Relaxed crystal structures

MgMoO (P4/mmm), relaxed in r2SCAN:
{"group": "P4/mmm", "cell": {"a": 3.054, "c": 18.952}, "sites": [["Mg", "1a", 0, 0, 0], ["Mg", "2g", 0, 0, 0.2205], ["Mg", "2h", 0.5, 0.5, 0.1089], ["Mo", "1d", 0.5, 0.5, 0.5], ["Mo", "2g", 0, 0, 0.4137], ["Mo", "2h", 0.5, 0.5, 0.3344], ["O", "1c", 0.5, 0.5, 0], ["O", "2g", 0, 0, 0.1095], ["O", "2h", 0.5, 0.5, 0.2169]]}

MgMoO (P4/nmm), relaxed in r2SCAN:
{"group": "P4/nmm", "origin": 2, "cell": {"a": 3.078, "c": 95.672}, "sites": [["Mg", "2c", 0.75, 0.75, 0.0108], ["Mg", "2c", 0.25, 0.25, 0.0323], ["Mg", "2c", 0.75, 0.75, 0.0539], ["Mg", "2c", 0.25, 0.25, 0.0754], ["Mg", "2c", 0.75, 0.75, 0.0969], ["Mg", "2c", 0.25, 0.25, 0.1185], ["Mg", "2c", 0.75, 0.75, 0.14], ["Mg", "2c", 0.25, 0.25, 0.1616], ["Mg", "2c", 0.75, 0.75, 0.1831], ["Mg", "2c", 0.25, 0.25, 0.2046], ["Mg", "2c", 0.75, 0.75, 0.2262], ["Mg", "2c", 0.25, 0.25, 0.2476], ["Mg", "2c", 0.75, 0.75, 0.2697], ["O", "2c", 0.25, 0.25, 0.0108], ["O", "2c", 0.75, 0.75, 0.0323], ["O", "2c", 0.25, 0.25, 0.0539], ["O", "2c", 0.75, 0.75, 0.0754], ["O", "2c", 0.25, 0.25, 0.0969], ["O", "2c", 0.75, 0.75, 0.1185], ["O", "2c", 0.25, 0.25, 0.14], ["O", "2c", 0.75, 0.75, 0.1616], ["O", "2c", 0.25, 0.25, 0.1831], ["O", "2c", 0.75, 0.75, 0.2046], ["O", "2c", 0.25, 0.25, 0.2262], ["O", "2c", 0.75, 0.75, 0.2478], ["O", "2c", 0.25, 0.25, 0.2689], ["Mo", "2c", 0.25, 0.25, 0.2921], ["Mo", "2c", 0.75, 0.75, 0.3072], ["Mo", "2c", 0.25, 0.25, 0.3245], ["Mo", "2c", 0.75, 0.75, 0.3409], ["Mo", "2c", 0.25, 0.25, 0.3579], ["Mo", "2c", 0.75, 0.75, 0.3745], ["Mo", "2c", 0.25, 0.25, 0.3913], ["Mo", "2c", 0.75, 0.75, 0.408], ["Mo", "2c", 0.25, 0.25, 0.4247], ["Mo", "2c", 0.75, 0.75, 0.4415], ["Mo", "2c", 0.25, 0.25, 0.4582], ["Mo", "2c", 0.75, 0.75, 0.4749], ["Mo", "2c", 0.25, 0.25, 0.4916]]}

MgMoO (Cm), relaxed in r2SCAN:
{"group": "Cm", "cell": {"a": 4.85, "b": 3.063, "c": 120.443, "beta": 89.07}, "sites": [["Mg", "2a", 0, 0, 0], ["Mg", "2a", 0.6596, 0, 0.0206], ["Mg", "2a", 0.3167, 0, 0.0409], ["Mg", "2a", 0.9738, 0, 0.0612], ["Mg", "2a", 0.6309, 0, 0.0815], ["Mg", "2a", 0.288, 0, 0.1018], ["Mg", "2a", 0.9452, 0, 0.122], ["Mg", "2a", 0.6023, 0, 0.1423], ["Mg", "2a", 0.2595, 0, 0.1626], ["Mg", "2a", 0.9166, 0, 0.1829], ["Mg", "2a", 0.5738, 0, 0.2032], ["Mg", "2a", 0.231, 0, 0.2235], ["Mg", "2a", 0.8881, 0, 0.2438], ["Mg", "2a", 0.5453, 0, 0.2641], ["Mg", "2a", 0.2025, 0, 0.2844], ["Mg", "2a", 0.8597, 0, 0.3047], ["Mg", "2a", 0.5169, 0, 0.325], ["Mg", "2a", 0.1741, 0, 0.3453], ["Mg", "2a", 0.8313, 0, 0.3656], ["Mg", "2a", 0.4884, 0, 0.3859], ["Mg", "2a", 0.1456, 0, 0.4062], ["Mg", "2a", 0.8028, 0, 0.4265], ["Mg", "2a", 0.46, 0, 0.4468], ["Mg", "2a", 0.1172, 0, 0.4671], ["Mg", "2a", 0.7744, 0, 0.4874], ["Mg", "2a", 0.4308, 0, 0.5077], ["O", "2a", 0.3303, 0, 0.0105], ["O", "2a", 0.9881, 0, 0.0307], ["O", "2a", 0.6452, 0, 0.051], ["O", "2a", 0.3023, 0, 0.0713], ["O", "2a", 0.9594, 0, 0.0916], ["O", "2a", 0.6165, 0, 0.1119], ["O", "2a", 0.2737, 0, 0.1322], ["O", "2a", 0.9308, 0, 0.1525], ["O", "2a", 0.588, 0, 0.1728], ["O", "2a", 0.2451, 0, 0.1931], ["O", "2a", 0.9023, 0, 0.2134], ["O", "2a", 0.5595, 0, 0.2337], ["O", "2a", 0.2167, 0, 0.254], ["O", "2a", 0.8739, 0, 0.2743], ["O", "2a", 0.531, 0, 0.2946], ["O", "2a", 0.1882, 0, 0.3149], ["O", "2a", 0.8454, 0, 0.3352], ["O", "2a", 0.5026, 0, 0.3554], ["O", "2a", 0.1598, 0, 0.3757], ["O", "2a", 0.817, 0, 0.396], ["O", "2a", 0.4741, 0, 0.4163], ["O", "2a", 0.1313, 0, 0.4366], ["O", "2a", 0.7885, 0, 0.4569], ["O", "2a", 0.4457, 0, 0.4772], ["O", "2a", 0.103, 0, 0.4975], ["O", "2a", 0.7643, 0, 0.5174], ["Mo", "2a", 0.0719, 0, 0.5304], ["Mo", "2a", 0.5866, 0, 0.5479], ["Mo", "2a", 0.0886, 0, 0.5661], ["Mo", "2a", 0.5825, 0, 0.584], ["Mo", "2a", 0.075, 0, 0.6021], ["Mo", "2a", 0.5675, 0, 0.62], ["Mo", "2a", 0.0603, 0, 0.6381], ["Mo", "2a", 0.5532, 0, 0.656], ["Mo", "2a", 0.0462, 0, 0.674], ["Mo", "2a", 0.539, 0, 0.692], ["Mo", "2a", 0.0318, 0, 0.71], ["Mo", "2a", 0.5246, 0, 0.7281], ["Mo", "2a", 0.0175, 0, 0.7461], ["Mo", "2a", 0.5102, 0, 0.7641], ["Mo", "2a", 0.0029, 0, 0.7821], ["Mo", "2a", 0.4957, 0, 0.8001], ["Mo", "2a", -0.0114, 0, 0.8181], ["Mo", "2a", 0.4814, 0, 0.8361], ["Mo", "2a", -0.0259, 0, 0.8541], ["Mo", "2a", 0.4668, 0, 0.8721], ["Mo", "2a", -0.0406, 0, 0.8901], ["Mo", "2a", 0.452, 0, 0.9081], ["Mo", "2a", -0.0556, 0, 0.9261], ["Mo", "2a", 0.4371, 0, 0.9441], ["Mo", "2a", -0.0696, 0, 0.9622], ["Mo", "2a", 0.426, 0, 0.9796]]}

MgMoO (P21/m), relaxed in r2SCAN:
{"group": "P2_1/m", "cell": {"a": 2.883, "b": 4.308, "c": 72.155, "beta": 90.66}, "sites": [["Mg", "2e", 0.253, 0.75, 0.0103], ["Mg", "2e", 0.759, 0.25, 0.0309], ["Mg", "2e", 0.265, 0.75, 0.0514], ["Mg", "2e", 0.7709, 0.25, 0.072], ["Mg", "2e", 0.2769, 0.75, 0.0926], ["Mg", "2e", 0.7829, 0.25, 0.1131], ["Mg", "2e", 0.2889, 0.75, 0.1337], ["Mg", "2e", 0.7948, 0.25, 0.1543], ["Mg", "2e", 0.3008, 0.75, 0.1749], ["Mg", "2e", 0.8067, 0.25, 0.1954], ["Mg", "2e", 0.3128, 0.75, 0.2161], ["Mg", "2e", 0.8182, 0.25, 0.2363], ["Mg", "2e", 0.3291, 0.75, 0.2576], ["O", "2e", 0.253, 0.25, 0.0103], ["O", "2e", 0.759, 0.75, 0.0309], ["O", "2e", 0.265, 0.25, 0.0514], ["O", "2e", 0.7709, 0.75, 0.072], ["O", "2e", 0.2769, 0.25, 0.0926], ["O", "2e", 0.7829, 0.75, 0.1131], ["O", "2e", 0.2889, 0.25, 0.1337], ["O", "2e", 0.7948, 0.75, 0.1543], ["O", "2e", 0.3008, 0.25, 0.1748], ["O", "2e", 0.8068, 0.75, 0.1954], ["O", "2e", 0.3126, 0.25, 0.2159], ["O", "2e", 0.8192, 0.75, 0.2367], ["O", "2e", 0.3206, 0.25, 0.2563], ["Mo", "2e", 0.792, 0.25, 0.2806], ["Mo", "2e", 0.0977, 0.75, 0.2968], ["Mo", "2e", 0.4675, 0.25, 0.315], ["Mo", "2e", 0.7947, 0.75, 0.3322], ["Mo", "2e", 0.1404, 0.25, 0.3503], ["Mo", "2e", 0.4703, 0.75, 0.3677], ["Mo", "2e", 0.8112, 0.25, 0.3855], ["Mo", "2e", 0.1456, 0.75, 0.403], ["Mo", "2e", 0.4847, 0.25, 0.4207], ["Mo", "2e", 0.8203, 0.75, 0.4383], ["Mo", "2e", 0.1577, 0.25, 0.456], ["Mo", "2e", 0.4939, 0.75, 0.4736], ["Mo", "2e", 0.8318, 0.25, 0.4912]]}

MgMoO (Ima2), relaxed in r2SCAN:
{"group": "Ima2", "cell": {"a": 5.847, "b": 8.856, "c": 12.648}, "sites": [["Mg", "4b", 0.25, 0.0016, 0], ["Mg", "4b", 0.25, 0.0051, 0.2259], ["Mg", "4b", 0.25, 0.2112, 0.3957], ["Mg", "4b", 0.25, 0.7172, 0.883], ["Mo", "4a", 0, 0, 0.535], ["Mo", "4a", 0, 0, 0.7744], ["Mo", "4b", 0.25, 0.1645, 0.6652], ["Mo", "4b", 0.25, 0.6645, 0.1377], ["O", "4a", 0, 0, 0.1214], ["O", "4a", 0, 0, 0.3629], ["O", "8c", 0.001, 0.6439, 0.4204]]}

MgMoO (P21/m), no spin, relaxed in r2SCAN:
{"group": "P2_1/m", "cell": {"a": 2.879, "b": 4.294, "c": 22.589, "beta": 92.05}, "sites": [["Mg", "2e", 0.2591, 0.75, 0.0327], ["Mg", "2e", 0.7777, 0.25, 0.099], ["Mg", "2e", 0.2956, 0.75, 0.1639], ["Mg", "2e", 0.8182, 0.25, 0.2319], ["O", "2e", 0.2592, 0.25, 0.0331], ["O", "2e", 0.7775, 0.75, 0.0984], ["O", "2e", 0.2965, 0.25, 0.165], ["O", "2e", 0.8105, 0.75, 0.2278], ["Mo", "2e", 0.2921, 0.75, 0.3056], ["Mo", "2e", 0.6076, 0.25, 0.3575], ["Mo", "2e", 0.9887, 0.75, 0.4159], ["Mo", "2e", 0.3194, 0.25, 0.4706]]}

MgMoO (P4/nmm), relaxed in r2SCAN:
{"group": "P4/nmm", "origin": 2, "cell": {"a": 3.076, "c": 59.093}, "sites": [["Mg", "2c", 0.25, 0.25, 0.0174], ["Mg", "2c", 0.25, 0.25, 0.0872], ["Mg", "2c", 0.25, 0.25, 0.157], ["Mg", "2c", 0.25, 0.25, 0.2266], ["Mg", "2c", 0.25, 0.25, 0.7377], ["Mg", "2c", 0.25, 0.25, 0.8081], ["Mg", "2c", 0.25, 0.25, 0.8779], ["Mg", "2c", 0.25, 0.25, 0.9477], ["Mo", "2c", 0.25, 0.25, 0.2986], ["Mo", "2c", 0.25, 0.25, 0.3512], ["Mo", "2c", 0.25, 0.25, 0.4054], ["Mo", "2c", 0.25, 0.25, 0.4595], ["Mo", "2c", 0.25, 0.25, 0.5137], ["Mo", "2c", 0.25, 0.25, 0.5679], ["Mo", "2c", 0.25, 0.25, 0.6222], ["Mo", "2c", 0.25, 0.25, 0.6768], ["O", "2c", 0.25, 0.25, 0.0523], ["O", "2c", 0.25, 0.25, 0.1221], ["O", "2c", 0.25, 0.25, 0.1919], ["O", "2c", 0.25, 0.25, 0.2611], ["O", "2c", 0.25, 0.25, 0.7731], ["O", "2c", 0.25, 0.25, 0.843], ["O", "2c", 0.25, 0.25, 0.9128], ["O", "2c", 0.25, 0.25, 0.9826]]}

MgMoO (Cm), no spin, relaxed in r2SCAN:
{"group": "Cm", "cell": {"a": 4.851, "b": 3.057, "c": 37.489, "beta": 86.83}, "sites": [["Mg", "2a", 0, 0, 0], ["Mg", "2a", 0.6397, 0, 0.0662], ["Mg", "2a", 0.2772, 0, 0.1315], ["Mg", "2a", 0.9148, 0, 0.1968], ["Mg", "2a", 0.5523, 0, 0.2622], ["Mg", "2a", 0.1899, 0, 0.3275], ["Mg", "2a", 0.8274, 0, 0.3928], ["Mg", "2a", 0.4642, 0, 0.4582], ["O", "2a", 0.32, 0, 0.0337], ["O", "2a", 0.9582, 0, 0.099], ["O", "2a", 0.5957, 0, 0.1643], ["O", "2a", 0.2333, 0, 0.2296], ["O", "2a", 0.8709, 0, 0.2949], ["O", "2a", 0.5084, 0, 0.3602], ["O", "2a", 0.146, 0, 0.4255], ["O", "2a", 0.788, 0, 0.4897], ["Mo", "2a", 0.0842, 0, 0.5312], ["Mo", "2a", 0.5826, 0, 0.5876], ["Mo", "2a", 0.0657, 0, 0.6462], ["Mo", "2a", 0.5415, 0, 0.704], ["Mo", "2a", 0.0154, 0, 0.7621], ["Mo", "2a", 0.4894, 0, 0.82], ["Mo", "2a", 0.9648, 0, 0.8784], ["Mo", "2a", 0.4436, 0, 0.9343]]}
